Relaxed point defects in InBi3S6 (P21/m)

Each is one defect in a periodic cell, named by the atoms that it adds and removes. Nearby atoms may have rearranged, and its site needn't be the most stable one. Unless it was free, the lattice is the bulk crystal's, which may come from another functional.

One interstitial Bi atom (Bi19In6S36, charge +2, atomic moments summing to 0.7 μB), loosely relaxed in r2SCAN+rVV10:
61
Lattice="0.2737 0 -10.3975 0 -11.7815 0 -12.0033 0 0.1718" pbc="T T T"
S -4.145 -4.699 -10.16
S -4.167 -1.058 -10.153
Bi -10.26 -8.824 -10.029
S -4.285 -8.781 -10.047
Bi -9.698 -1.048 -9.984
Bi -9.7 -4.916 -9.907
S -0.228 -4.929 -9.105
S -0.202 -0.95 -9.107
S -0.525 -8.838 -9.011
In -5.173 -11.077 -8.778
In -5.207 -6.529 -8.85
In -5.542 -2.918 -8.591
Bi -7.344 -9.149 -8.515
S -9.299 -10.847 -8.124
S -9.321 -6.925 -8.148
S -9.217 -2.957 -8.149
S -3.344 -6.9 -7.196
S -3.344 -2.904 -7.25
S -3.29 -10.754 -7.133
S -6.281 -4.922 -6.924
Bi -11.594 -2.931 -6.943
Bi -11.72 -10.795 -6.764
Bi -11.654 -6.843 -6.846
S -6.31 -0.99 -6.77
S -6.384 -8.762 -6.029
S -10.316 -4.883 -5.569
Bi -4.011 -4.864 -5.557
S -10.328 -0.931 -5.569
S -10.336 -8.813 -5.54
Bi -4.021 -0.979 -5.483
Bi -3.807 -8.801 -5.309
S -1.342 -3.014 -4.79
S -1.367 -10.842 -4.712
S -1.396 -6.94 -4.741
Bi -7.819 -10.768 -4.595
Bi -7.854 -6.831 -4.582
Bi -7.863 -2.949 -4.636
Bi -0.062 -4.911 -3.48
Bi -0.058 -1.063 -3.46
S -5.444 -10.836 -3.353
Bi -0.079 -8.848 -3.427
S -5.464 -2.949 -3.445
S -5.466 -6.81 -3.326
S -8.443 -8.774 -2.876
S -8.452 -1.049 -2.916
S -8.477 -4.823 -2.846
S -2.494 -8.863 -2.176
S -2.432 -4.886 -2.222
S -2.443 -1.057 -2.222
In -6.187 -8.801 -1.598
In -6.213 -4.835 -1.598
In -6.197 -1.029 -1.623
S -11.501 -10.855 -1.231
S -11.524 -6.872 -1.204
S -11.379 -2.978 -1.237
Bi -2.016 -10.909 -0.453
Bi -2.064 -6.849 -0.45
S -7.478 -10.834 -0.393
Bi -1.861 -2.987 -0.403
S -7.353 -6.758 -0.136
S -7.408 -2.899 -0.136

One interstitial In atom (Bi18In7S36, charge +3), loosely relaxed in r2SCAN+rVV10:
61
Lattice="0.2737 0 -10.3975 0 -11.7815 0 -12.0033 0 0.1718" pbc="T T T"
Bi -10.011 -8.928 -10.185
S -4.169 -8.766 -10.085
Bi -9.762 -4.871 -10.06
S -4.231 -4.771 -9.986
Bi -9.741 -1.193 -10.047
S -4.206 -0.962 -10.001
S -0.339 -8.899 -9.119
S -0.214 -4.968 -9.132
S -0.227 -1.068 -9.122
In -5.306 -10.734 -8.683
In -5.33 -6.851 -8.719
In -5.512 -2.838 -8.567
S -9.425 -10.909 -8.228
S -9.365 -6.926 -8.243
S -9.251 -3.034 -8.172
S -3.283 -10.712 -7.157
S -3.393 -2.887 -7.155
In -8.515 -8.943 -7.123
S -3.359 -6.762 -7.138
Bi -11.783 -10.926 -6.9
S -6.158 -8.775 -6.914
Bi -11.71 -6.857 -6.946
Bi -11.587 -2.998 -6.886
S -6.343 -0.935 -6.719
S -6.382 -4.835 -6.57
S -10.365 -0.976 -5.561
S -10.377 -8.871 -5.54
S -10.36 -4.986 -5.537
Bi -4.023 -0.897 -5.472
Bi -4.047 -4.769 -5.376
Bi -3.587 -8.675 -5.276
S -1.38 -7.111 -4.754
S -1.381 -3.056 -4.763
Bi -7.664 -2.919 -4.754
S -1.39 -10.886 -4.703
Bi -7.678 -6.735 -4.494
Bi -7.731 -10.846 -4.35
Bi -0.13 -4.954 -3.464
Bi -0.1 -1.093 -3.484
S -5.402 -2.895 -3.407
Bi -0.091 -8.966 -3.305
S -5.359 -6.865 -3.307
S -5.385 -10.78 -3.226
S -8.378 -4.82 -2.906
S -8.457 -8.78 -2.828
S -8.438 -1.01 -2.841
S -2.433 -8.934 -2.152
S -2.497 -4.973 -2.169
S -2.473 -1.098 -2.162
In -6.194 -4.861 -1.491
In -6.217 -0.901 -1.466
In -6.286 -8.804 -1.436
S -11.491 -10.947 -1.205
S -11.5 -6.925 -1.23
S -11.43 -3.051 -1.24
Bi -2.022 -10.967 -0.36
Bi -2.021 -6.947 -0.377
Bi -2.079 -3.048 -0.376
S -7.375 -6.781 -0.098
S -7.405 -2.882 -0.126
S -7.39 -10.758 -0.037

One interstitial In atom (Bi18In7S36, charge +1), loosely relaxed in r2SCAN+rVV10:
61
Lattice="0.2737 0 -10.3975 0 -11.7815 0 -12.0033 0 0.1718" pbc="T T T"
S -4.211 -8.655 -10.128
S -4.14 -4.801 -10.134
S -4.186 -0.912 -10.112
Bi -9.725 -8.895 -9.901
Bi -9.643 -4.988 -9.897
Bi -9.708 -1.075 -9.897
S -0.218 -8.906 -9.089
S -0.195 -4.961 -9.098
S -0.207 -1.066 -9.078
In -5.229 -10.675 -8.883
In -5.349 -6.666 -8.756
In -5.336 -2.938 -8.731
S -9.172 -10.868 -8.126
S -9.244 -6.939 -8.126
S -9.215 -3.029 -8.114
S -3.318 -10.713 -7.231
S -3.328 -6.796 -7.238
S -3.3 -2.849 -7.232
Bi -11.574 -10.852 -6.932
Bi -11.632 -6.871 -6.906
Bi -11.599 -3.057 -6.905
S -6.269 -4.829 -6.817
S -6.229 -8.756 -6.735
S -6.206 -0.98 -6.691
S -10.336 -8.805 -5.594
S -10.293 -1.065 -5.573
In -6.999 -10.749 -5.472
Bi -3.867 -8.694 -5.45
S -10.3 -4.972 -5.547
Bi -3.976 -4.784 -5.498
Bi -3.835 -0.875 -5.433
S -1.34 -10.935 -4.783
S -1.393 -6.974 -4.757
S -1.366 -3.1 -4.763
Bi -7.727 -6.826 -4.698
Bi -7.7 -2.881 -4.712
Bi -9.323 -10.797 -3.893
S -5.36 -6.856 -3.465
S -5.348 -2.907 -3.465
S -5.312 -10.773 -3.423
Bi -0.162 -8.877 -3.409
Bi -0.035 -4.996 -3.416
Bi -0.141 -1.124 -3.414
S -8.331 -4.85 -3.006
S -8.449 -8.475 -2.761
S -8.418 -1.262 -2.728
S -2.413 -4.994 -2.184
S -2.454 -1.072 -2.162
S -2.461 -8.922 -2.146
In -6.173 -8.778 -1.654
In -6.148 -0.863 -1.633
In -6.236 -4.801 -1.534
S -11.447 -10.909 -1.188
S -11.426 -6.966 -1.212
S -11.411 -3.043 -1.221
Bi -1.899 -10.91 -0.375
Bi -1.904 -6.953 -0.407
Bi -1.892 -3.059 -0.414
S -7.336 -10.7 -0.214
S -7.373 -6.729 -0.123
S -7.346 -2.867 -0.103

One interstitial In atom (Bi18In7S36, charge +2, atomic moments summing to 0.7 μB), loosely relaxed in r2SCAN+rVV10:
61
Lattice="0.2737 0 -10.3975 0 -11.7815 0 -12.0033 0 0.1718" pbc="T T T"
Bi -10.023 -8.928 -10.182
S -4.188 -8.768 -10.063
Bi -9.794 -4.864 -10.044
S -4.231 -4.782 -9.988
Bi -9.78 -1.188 -10.041
S -4.21 -0.953 -10.013
S -0.357 -8.901 -9.122
S -0.242 -4.98 -9.112
S -0.245 -1.038 -9.085
In -5.355 -10.742 -8.678
In -5.344 -6.846 -8.691
In -5.476 -2.848 -8.594
S -9.434 -10.915 -8.218
S -9.427 -6.905 -8.246
S -9.248 -3.029 -8.166
S -3.301 -10.781 -7.214
S -3.311 -6.757 -7.188
In -8.551 -8.914 -7.149
S -3.383 -2.898 -7.142
Bi -11.781 -10.909 -6.896
S -6.194 -8.781 -6.903
Bi -11.752 -6.865 -6.912
Bi -11.586 -2.999 -6.885
S -6.346 -0.945 -6.72
S -6.363 -4.859 -6.581
S -10.339 -4.988 -5.576
S -10.355 -0.982 -5.574
S -10.378 -8.849 -5.507
Bi -4.027 -0.907 -5.458
Bi -3.459 -8.747 -5.409
Bi -4.02 -4.809 -5.38
S -1.358 -3.07 -4.76
Bi -7.664 -2.919 -4.783
S -1.375 -10.965 -4.691
S -1.332 -6.954 -4.679
Bi -7.654 -6.744 -4.484
Bi -7.692 -10.841 -4.394
Bi -0.026 -4.945 -3.485
Bi -0.058 -1.117 -3.495
S -5.402 -2.907 -3.446
Bi -0.151 -8.944 -3.325
S -5.388 -10.809 -3.203
S -5.379 -6.797 -3.223
S -8.4 -4.811 -2.918
S -8.422 -1 -2.876
S -8.436 -8.792 -2.835
S -2.479 -8.931 -2.16
S -2.431 -4.95 -2.162
S -2.444 -1.117 -2.162
In -6.213 -4.876 -1.48
In -6.233 -0.904 -1.461
In -6.292 -8.78 -1.417
S -11.495 -10.931 -1.216
S -11.504 -6.94 -1.227
S -11.443 -3.013 -1.147
Bi -2.031 -10.968 -0.377
Bi -2.031 -6.946 -0.384
Bi -2.082 -3.057 -0.362
S -7.403 -6.779 -0.061
S -7.403 -2.878 -0.129
S -7.413 -10.751 -0.05

S in place of one Bi atom (Bi17In6S37, charge +1), loosely relaxed in r2SCAN+rVV10:
60
Lattice="0.2737 0 -10.3975 0 -11.7815 0 -12.0033 0 0.1718" pbc="T T T"
S -4.313 -8.823 -10.083
S -4.311 -0.962 -10.08
S -4.295 -4.893 -10.045
Bi -9.9 -8.753 -9.95
Bi -9.91 -1.069 -9.945
Bi -9.735 -4.906 -9.837
S -0.283 -8.859 -9.011
S -0.298 -0.976 -9.019
S -0.256 -4.897 -8.946
In -5.463 -10.786 -8.678
In -5.46 -6.877 -8.7
In -5.459 -2.912 -8.703
S -9.264 -10.798 -8.124
S -9.262 -6.903 -8.087
S -9.25 -2.911 -8.078
S -3.358 -10.796 -7.272
S -3.355 -6.859 -7.237
S -3.365 -2.943 -7.227
Bi -11.648 -6.878 -6.911
Bi -11.637 -2.934 -6.891
S -10.903 -10.774 -6.784
S -6.321 -8.817 -6.773
S -6.325 -0.994 -6.771
S -6.328 -4.913 -6.704
S -10.301 -9.15 -5.645
Bi -3.975 -8.822 -5.553
S -10.304 -0.587 -5.602
S -10.345 -4.887 -5.533
Bi -3.987 -0.964 -5.544
Bi -3.995 -4.897 -5.449
S -1.35 -10.826 -4.86
Bi -7.65 -6.838 -4.75
S -1.375 -6.917 -4.744
Bi -7.66 -2.995 -4.749
S -1.376 -2.994 -4.745
Bi -7.704 -10.814 -4.646
S -5.391 -2.953 -3.456
Bi -0.202 -8.929 -3.435
S -5.39 -6.879 -3.449
Bi -0.103 -4.939 -3.436
Bi -0.213 -0.938 -3.432
S -5.445 -10.807 -3.245
S -8.445 -8.811 -3.011
S -8.357 -4.911 -3.005
S -8.449 -1.017 -3.01
S -2.463 -8.866 -2.111
S -2.457 -4.927 -2.124
S -2.474 -0.976 -2.112
In -6.353 -8.862 -1.509
In -6.271 -4.906 -1.527
In -6.353 -0.951 -1.509
S -11.513 -10.818 -1.18
S -11.467 -2.979 -1.164
S -11.464 -6.854 -1.143
Bi -1.957 -6.916 -0.362
Bi -1.955 -2.937 -0.36
Bi -1.947 -10.821 -0.254
S -7.479 -6.856 -0.153
S -7.478 -2.961 -0.155
S -7.553 -10.804 -0.044

S in place of one In atom (Bi18In5S37, charge +3), loosely relaxed in r2SCAN+rVV10:
60
Lattice="0.2737 0 -10.3975 0 -11.7815 0 -12.0033 0 0.1718" pbc="T T T"
Bi -9.81 -8.708 -9.999
Bi -9.82 -1.065 -9.999
S -4.231 -0.634 -9.982
S -4.251 -9.133 -9.95
S -4.298 -4.954 -9.938
Bi -9.774 -4.886 -9.88
S -0.222 -8.816 -9.073
S -0.239 -4.871 -9.096
S -0.215 -0.935 -9.059
S -8.295 -10.792 -8.809
S -4.871 -10.791 -8.836
In -5.635 -6.851 -8.419
In -5.659 -3.03 -8.389
S -9.203 -2.947 -8.156
S -9.227 -6.829 -8.149
S -3.431 -10.808 -7.332
S -3.421 -6.937 -7.186
S -3.426 -2.922 -7.2
Bi -11.566 -6.852 -6.864
Bi -11.539 -2.901 -6.863
Bi -11.807 -10.762 -6.75
S -6.352 -4.937 -6.705
S -6.434 -1.134 -6.555
S -6.433 -8.718 -6.534
S -10.323 -8.868 -5.613
S -10.29 -0.81 -5.645
S -10.266 -4.858 -5.503
Bi -3.938 -4.915 -5.467
Bi -4.151 -8.724 -5.35
Bi -4.162 -1.139 -5.341
S -1.544 -10.819 -4.877
S -1.405 -6.833 -4.779
S -1.394 -3.001 -4.796
Bi -7.836 -10.845 -4.651
Bi -7.779 -6.913 -4.675
Bi -7.742 -2.982 -4.685
Bi -0.087 -4.898 -3.486
S -5.367 -2.881 -3.465
Bi -0.183 -0.989 -3.455
Bi -0.181 -8.797 -3.446
S -5.404 -6.981 -3.422
S -5.531 -10.83 -3.203
S -8.481 -8.821 -2.971
S -8.473 -1.065 -2.976
S -8.284 -4.924 -2.836
S -2.513 -0.971 -2.151
S -2.528 -8.808 -2.134
S -2.457 -4.887 -2.132
In -6.298 -8.839 -1.586
In -6.317 -0.99 -1.553
In -6.275 -4.955 -1.355
S -11.439 -10.791 -1.297
S -11.464 -6.893 -1.263
S -11.474 -2.898 -1.258
S -7.824 -10.803 -0.373
Bi -1.862 -10.782 -0.405
Bi -1.916 -6.822 -0.38
Bi -1.909 -2.966 -0.392
S -7.353 -7.034 -0.067
S -7.311 -2.845 -0.075

S in place of one In atom (Bi18In5S37, charge +1), loosely relaxed in r2SCAN+rVV10:
60
Lattice="0.2737 0 -10.3975 0 -11.7815 0 -12.0033 0 0.1718" pbc="T T T"
S -4.271 -4.884 -10.011
S -4.258 -9.171 -9.903
Bi -9.716 -8.84 -9.902
Bi -9.765 -4.89 -9.907
Bi -9.723 -0.95 -9.907
S -4.257 -0.637 -9.931
S -0.204 -8.832 -9.081
S -0.212 -4.896 -9.093
S -0.208 -0.958 -9.076
S -5.093 -10.798 -8.891
In -5.612 -6.807 -8.48
In -5.609 -3.015 -8.488
S -9.19 -10.791 -8.117
S -9.223 -6.863 -8.147
S -9.225 -2.934 -8.144
S -3.432 -10.814 -7.298
S -3.399 -6.897 -7.251
S -3.398 -2.918 -7.252
Bi -11.568 -10.782 -6.891
Bi -11.576 -6.861 -6.844
S -6.342 -4.906 -6.768
Bi -11.577 -2.92 -6.845
S -6.416 -8.695 -6.598
S -6.418 -1.134 -6.589
S -10.368 -8.787 -5.478
Bi -4.1 -8.785 -5.455
S -10.286 -4.869 -5.525
Bi -3.938 -4.896 -5.497
S -10.367 -0.951 -5.48
Bi -4.093 -1.023 -5.45
S -1.543 -10.828 -4.855
Bi -7.776 -10.818 -4.764
S -1.43 -6.835 -4.773
S -1.433 -3.046 -4.775
Bi -7.756 -6.9 -4.663
Bi -7.745 -2.951 -4.669
S -5.437 -10.809 -3.458
Bi -0.255 -8.85 -3.466
Bi -0.262 -0.981 -3.46
S -5.394 -6.925 -3.432
Bi -0.067 -4.916 -3.446
S -5.391 -2.933 -3.427
S -8.422 -8.843 -2.999
S -8.42 -0.994 -3.008
S -8.345 -4.919 -2.854
S -2.594 -8.811 -2.081
S -2.434 -4.912 -2.135
S -2.595 -1.006 -2.08
In -6.286 -8.917 -1.596
In -6.301 -0.902 -1.582
In -6.212 -4.903 -1.494
S -11.445 -10.808 -1.304
S -11.44 -6.919 -1.248
S -11.442 -2.904 -1.248
Bi -1.873 -10.8 -0.379
Bi -1.87 -6.839 -0.377
Bi -1.881 -2.993 -0.38
S -7.412 -10.794 -0.271
S -7.296 -6.985 -0.135
S -7.319 -2.841 -0.132

Bi in place of one S atom (Bi19In6S35, charge -1), relaxed in r2SCAN+rVV10:
60
Lattice="0.2737 0 -10.3975 0 -11.7815 0 -12.0033 0 0.1718" pbc="T T T"
S -4.216 -8.834 -10.147
S -4.302 -4.897 -10.052
S -4.287 -1.002 -10.058
Bi -9.773 -8.813 -9.898
Bi -9.75 -4.877 -9.882
Bi -9.747 -0.977 -9.889
S -0.262 -8.824 -9.066
S -0.252 -4.878 -9.056
S -0.249 -0.975 -9.058
In -5.412 -10.809 -8.789
In -5.406 -6.875 -8.787
In -5.502 -2.947 -8.608
S -9.269 -10.795 -8.124
S -9.281 -6.854 -8.121
S -9.25 -2.931 -8.083
S -3.29 -10.841 -7.246
S -3.274 -6.818 -7.233
S -3.349 -2.95 -7.213
Bi -6.604 -8.832 -6.896
Bi -11.61 -2.923 -6.85
Bi -11.635 -10.791 -6.85
Bi -11.659 -6.838 -6.845
S -6.333 -1.065 -6.685
S -6.341 -4.829 -6.637
S -10.352 -8.785 -5.555
Bi -3.91 -8.827 -5.542
S -10.324 -4.875 -5.535
Bi -4.001 -4.907 -5.479
Bi -4.005 -0.97 -5.501
S -10.313 -0.926 -5.523
S -1.327 -10.856 -4.695
S -1.324 -6.879 -4.68
Bi -7.716 -2.959 -4.715
S -1.363 -2.983 -4.718
Bi -7.821 -10.837 -4.621
Bi -7.828 -6.875 -4.634
S -5.452 -10.832 -3.387
Bi -0.048 -8.852 -3.417
S -5.463 -6.858 -3.383
Bi -0.048 -4.909 -3.412
S -5.413 -2.949 -3.372
Bi -0.057 -1.008 -3.415
S -8.462 -8.853 -2.941
S -8.46 -4.814 -2.923
S -8.447 -1.072 -2.897
S -2.417 -8.839 -2.161
S -2.443 -4.905 -2.138
S -2.447 -0.989 -2.145
In -6.264 -8.845 -1.58
In -6.296 -4.916 -1.554
In -6.271 -0.997 -1.561
S -11.435 -10.816 -1.176
S -11.436 -6.867 -1.171
S -11.453 -2.944 -1.15
Bi -1.931 -10.808 -0.392
Bi -1.936 -6.887 -0.392
Bi -1.933 -2.951 -0.372
S -7.458 -10.82 -0.243
S -7.467 -6.891 -0.243
S -7.451 -2.962 -0.096

In in place of one S atom (Bi18In7S35, charge +1), loosely relaxed in r2SCAN+rVV10:
60
Lattice="0.2737 0 -10.3975 0 -11.7815 0 -12.0033 0 0.1718" pbc="T T T"
Bi -9.863 -8.892 -10.059
S -4.139 -8.79 -10.144
Bi -9.728 -4.906 -9.955
S -4.191 -4.75 -10.041
Bi -9.747 -1.058 -9.974
S -4.254 -0.961 -9.994
S -0.245 -8.873 -9.083
S -0.196 -4.996 -9.075
S -0.215 -0.974 -9.08
In -5.377 -10.736 -8.884
In -5.235 -6.758 -8.899
In -5.493 -2.908 -8.556
S -9.195 -10.812 -8.175
S -9.148 -6.98 -8.158
S -9.253 -2.975 -8.157
In -7.35 -8.9 -7.372
S -3.4 -2.859 -7.129
S -3.719 -10.585 -6.987
S -3.629 -6.977 -7.033
Bi -11.534 -10.818 -6.878
Bi -11.499 -6.918 -6.867
Bi -11.599 -2.975 -6.904
S -6.392 -4.791 -6.672
S -6.46 -1.01 -6.495
S -10.236 -4.896 -5.592
S -10.262 -1.008 -5.576
S -10.171 -8.863 -5.544
Bi -4.086 -4.834 -5.444
Bi -4.11 -0.901 -5.366
Bi -4.495 -8.776 -5.189
S -1.346 -10.96 -4.822
S -1.321 -6.883 -4.83
S -1.326 -3.043 -4.763
Bi -7.775 -2.929 -4.76
Bi -7.774 -10.824 -4.488
Bi -7.758 -6.837 -4.484
Bi -0.146 -8.896 -3.525
Bi -0.001 -4.964 -3.526
Bi -0.041 -1.055 -3.52
S -5.432 -10.841 -3.257
S -5.46 -2.926 -3.347
S -5.43 -6.76 -3.229
S -8.459 -4.847 -2.856
S -8.454 -1.036 -2.886
S -8.426 -8.788 -2.829
S -2.437 -8.881 -2.214
S -2.384 -4.938 -2.188
S -2.424 -1.056 -2.17
In -6.244 -8.787 -1.497
In -6.244 -4.811 -1.51
In -6.252 -1.018 -1.497
S -11.424 -10.841 -1.269
S -11.401 -6.942 -1.271
S -11.366 -3.005 -1.172
Bi -1.865 -6.916 -0.462
Bi -1.899 -10.865 -0.449
Bi -1.885 -3.009 -0.415
S -7.442 -10.789 -0.257
S -7.369 -6.804 -0.143
S -7.433 -2.918 -0.068

In in place of one S atom (Bi18In7S35, charge +3), loosely relaxed in r2SCAN+rVV10:
60
Lattice="0.2737 0 -10.3975 0 -11.7815 0 -12.0033 0 0.1718" pbc="T T T"
Bi -9.892 -8.831 -10.113
S -4.126 -8.811 -10.133
Bi -9.69 -4.829 -10.013
S -4.192 -4.817 -10.026
S -4.206 -1.08 -10.029
Bi -9.712 -1.037 -9.986
S -0.267 -8.831 -9.139
S -0.187 -4.906 -9.147
S -0.202 -0.967 -9.132
In -5.186 -10.814 -8.92
In -5.231 -6.821 -8.853
In -5.555 -2.972 -8.559
S -9.249 -10.778 -8.215
S -9.272 -6.883 -8.23
S -9.239 -2.942 -8.162
In -7.729 -8.818 -7.16
S -3.437 -2.917 -7.171
S -3.645 -10.693 -7.007
S -3.576 -6.978 -7.033
Bi -11.591 -10.791 -6.938
Bi -11.593 -6.847 -6.943
Bi -11.586 -2.933 -6.896
S -6.436 -4.831 -6.678
S -6.49 -1.065 -6.497
S -10.205 -8.791 -5.629
S -10.321 -4.898 -5.557
S -10.324 -0.923 -5.561
Bi -4.118 -4.873 -5.486
Bi -4.133 -0.985 -5.415
Bi -3.491 -8.815 -4.892
S -1.387 -10.727 -4.82
S -1.376 -7.017 -4.814
Bi -7.735 -2.966 -4.773
S -1.385 -2.989 -4.8
Bi -7.803 -10.907 -4.497
Bi -7.835 -6.856 -4.425
Bi -0.122 -4.881 -3.486
Bi -0.14 -1.032 -3.486
Bi 0.042 -8.852 -3.426
S -5.435 -10.801 -3.301
S -5.436 -6.93 -3.286
S -5.467 -2.976 -3.342
S -8.427 -1.03 -2.868
S -8.493 -8.859 -2.81
S -8.43 -4.926 -2.819
S -2.34 -8.843 -2.179
S -2.478 -4.907 -2.194
S -2.483 -0.999 -2.19
In -6.251 -8.834 -1.508
In -6.194 -4.88 -1.512
In -6.202 -1.026 -1.52
S -11.43 -10.855 -1.273
S -11.427 -6.842 -1.269
S -11.424 -2.948 -1.296
Bi -1.897 -10.87 -0.413
Bi -1.897 -6.819 -0.408
Bi -1.957 -2.966 -0.426
S -7.352 -10.81 -0.122
S -7.36 -6.867 -0.097
S -7.431 -2.958 -0.111

In in place of one S atom (Bi18In7S35, charge +5), loosely relaxed in r2SCAN+rVV10:
60
Lattice="0.2737 0 -10.3975 0 -11.7815 0 -12.0033 0 0.1718" pbc="T T T"
Bi -9.601 -8.782 -10.058
S -4.186 -5.097 -10.078
Bi -9.717 -4.912 -9.98
Bi -9.692 -1.041 -9.988
In -3.511 -8.897 -9.249
S -0.178 -8.89 -9.135
S -0.152 -4.944 -9.12
In -4.937 -2.973 -9.064
S -0.123 -0.996 -9.125
S -9.15 -10.806 -8.209
S -9.181 -6.883 -8.201
In -6.065 -6.633 -8.197
S -9.217 -2.96 -8.178
In -6.425 -10.804 -7.966
S -3.847 -10.77 -7.326
S -3.678 -6.908 -7.276
S -3.397 -2.835 -7.189
Bi -11.561 -2.989 -6.956
Bi -11.579 -10.772 -6.919
Bi -11.537 -6.889 -6.866
S -6.586 -8.707 -6.499
S -6.498 -4.847 -6.487
S -6.566 -0.999 -6.425
S -10.343 -8.832 -5.491
S -10.267 -4.919 -5.544
S -10.298 -0.975 -5.522
Bi -4.119 -8.798 -5.425
Bi -4.098 -4.814 -5.409
Bi -4.151 -0.967 -5.365
S -1.495 -10.9 -4.897
S -1.472 -6.88 -4.915
S -1.437 -2.948 -4.777
Bi -7.91 -2.944 -4.581
Bi -7.975 -10.786 -4.539
Bi -7.928 -6.802 -4.521
Bi -0.032 -0.99 -3.679
Bi -0.263 -8.84 -3.567
Bi -0.13 -4.929 -3.55
S -5.438 -2.928 -3.557
S -5.512 -10.766 -3.436
S -5.45 -6.875 -3.393
S -8.538 -8.806 -2.8
S -8.502 -0.974 -2.821
S -8.398 -4.862 -2.738
S -2.464 -4.935 -2.225
S -2.613 -8.872 -2.114
S -2.791 -1.115 -1.966
In -6.235 -8.827 -1.763
In -6.287 -0.911 -1.638
In -6.176 -4.959 -1.504
S -11.236 -10.792 -1.43
S -11.352 -6.934 -1.353
S -11.346 -2.965 -1.342
Bi -1.556 -10.794 -0.491
Bi -1.802 -6.854 -0.549
Bi -1.715 -3.121 -0.42
S -4.101 -0.848 -0.358
S -6.933 -10.657 -0.052
S -7.199 -7.083 -0.078
S -7.173 -2.81 -0.093

In in place of one S atom (Bi18In7S35, charge -1), loosely relaxed in r2SCAN+rVV10:
60
Lattice="0.2737 0 -10.3975 0 -11.7815 0 -12.0033 0 0.1718" pbc="T T T"
S -4.284 -0.823 -10.197
In -4.289 -8.534 -10.126
S -4.283 -4.716 -9.986
Bi -9.714 -8.859 -9.898
Bi -9.772 -4.913 -9.878
Bi -9.654 -0.985 -9.855
S -0.231 -8.846 -9.067
S -0.239 -4.962 -9.034
S -0.276 -1.053 -9.045
In -5.631 -10.665 -8.75
In -5.389 -2.676 -8.732
In -5.695 -6.377 -8.323
S -9.312 -10.816 -8.08
S -9.219 -6.904 -8.101
S -9.246 -3.009 -8.062
S -3.314 -2.883 -7.277
S -3.223 -10.663 -7.248
S -3.47 -6.754 -7.194
S -6.262 -0.822 -6.981
Bi -11.74 -10.84 -6.833
Bi -11.571 -6.906 -6.831
Bi -11.617 -2.991 -6.842
S -6.349 -4.682 -6.606
S -6.422 -8.621 -6.545
S -10.362 -0.97 -5.556
Bi -3.894 -0.83 -5.633
S -10.374 -8.898 -5.513
Bi -4.013 -8.787 -5.46
S -10.332 -4.908 -5.443
Bi -3.973 -4.789 -5.356
Bi -7.827 -10.759 -4.944
S -1.38 -10.963 -4.653
S -1.417 -7.002 -4.747
Bi -7.712 -6.832 -4.727
S -1.387 -3.038 -4.706
Bi -7.828 -2.985 -4.551
S -5.422 -10.891 -3.84
S -5.379 -6.673 -3.536
Bi -0.108 -8.881 -3.369
Bi -0.134 -4.999 -3.358
Bi -0.038 -1.083 -3.4
S -5.466 -2.919 -3.342
S -8.355 -8.86 -3.088
S -8.422 -0.928 -3.037
S -8.398 -4.904 -2.811
S -2.489 -8.924 -2.068
S -2.53 -4.999 -2.115
S -2.407 -1.066 -2.133
In -6.158 -9.251 -1.877
In -6.2 -4.978 -1.494
In -6.37 -1.101 -1.534
S -11.3 -6.961 -1.277
S -11.394 -10.873 -1.177
S -11.456 -3.058 -1.166
Bi -1.978 -3.045 -0.359
S -7.708 -10.977 -0.311
Bi -1.831 -10.976 -0.335
Bi -1.977 -6.986 -0.308
S -7.472 -2.96 -0.1
S -7.153 -6.997 0.02

In in place of one S atom (Bi18In7S35, charge -3), relaxed in r2SCAN+rVV10:
60
Lattice="0.2737 0 -10.3975 0 -11.7815 0 -12.0033 0 0.1718" pbc="T T T"
S -4.218 -8.836 -10.216
S -4.405 -4.968 -10.059
S -4.386 -0.964 -10.063
Bi -9.721 -8.79 -9.88
Bi -9.728 -4.864 -9.868
Bi -9.719 -0.959 -9.884
S -0.269 -8.813 -9.051
S -0.261 -4.897 -9.049
S -0.254 -0.937 -9.049
In -5.574 -10.747 -8.755
In -5.564 -6.95 -8.752
In -5.51 -2.962 -8.616
S -9.258 -10.778 -8.089
S -9.278 -6.847 -8.081
S -9.295 -2.918 -8.054
S -3.178 -10.882 -7.305
S -3.148 -6.787 -7.293
S -3.317 -2.954 -7.242
Bi -11.667 -10.789 -6.848
In -6.361 -8.839 -6.798
Bi -11.708 -6.82 -6.839
Bi -11.669 -2.911 -6.835
S -6.319 -1.119 -6.659
S -6.325 -4.793 -6.631
S -10.36 -8.77 -5.556
Bi -3.635 -8.835 -5.635
Bi -3.988 -0.945 -5.555
Bi -3.987 -4.943 -5.542
S -10.365 -4.84 -5.545
S -10.345 -0.944 -5.536
Bi -7.749 -10.709 -4.779
Bi -7.788 -7.03 -4.777
S -1.348 -2.976 -4.663
S -1.26 -10.877 -4.626
S -1.258 -6.847 -4.61
Bi -7.77 -2.961 -4.626
S -5.45 -10.852 -3.412
Bi 0.021 -8.846 -3.371
S -5.475 -6.853 -3.398
Bi 0.023 -4.891 -3.38
Bi 0.015 -1.014 -3.387
S -5.441 -2.961 -3.307
S -8.454 -8.878 -3.003
S -8.537 -4.814 -2.916
S -8.517 -1.09 -2.895
S -2.374 -8.832 -2.169
S -2.418 -4.89 -2.108
S -2.417 -0.99 -2.117
In -6.249 -8.847 -1.64
In -6.366 -4.941 -1.603
In -6.341 -0.99 -1.606
S -11.435 -10.809 -1.132
S -11.44 -6.861 -1.124
S -11.465 -2.932 -1.06
Bi -1.967 -10.791 -0.368
Bi -1.984 -6.892 -0.36
S -7.547 -10.791 -0.345
S -7.562 -6.949 -0.329
Bi -1.96 -2.945 -0.339
S -7.505 -2.98 -0.06
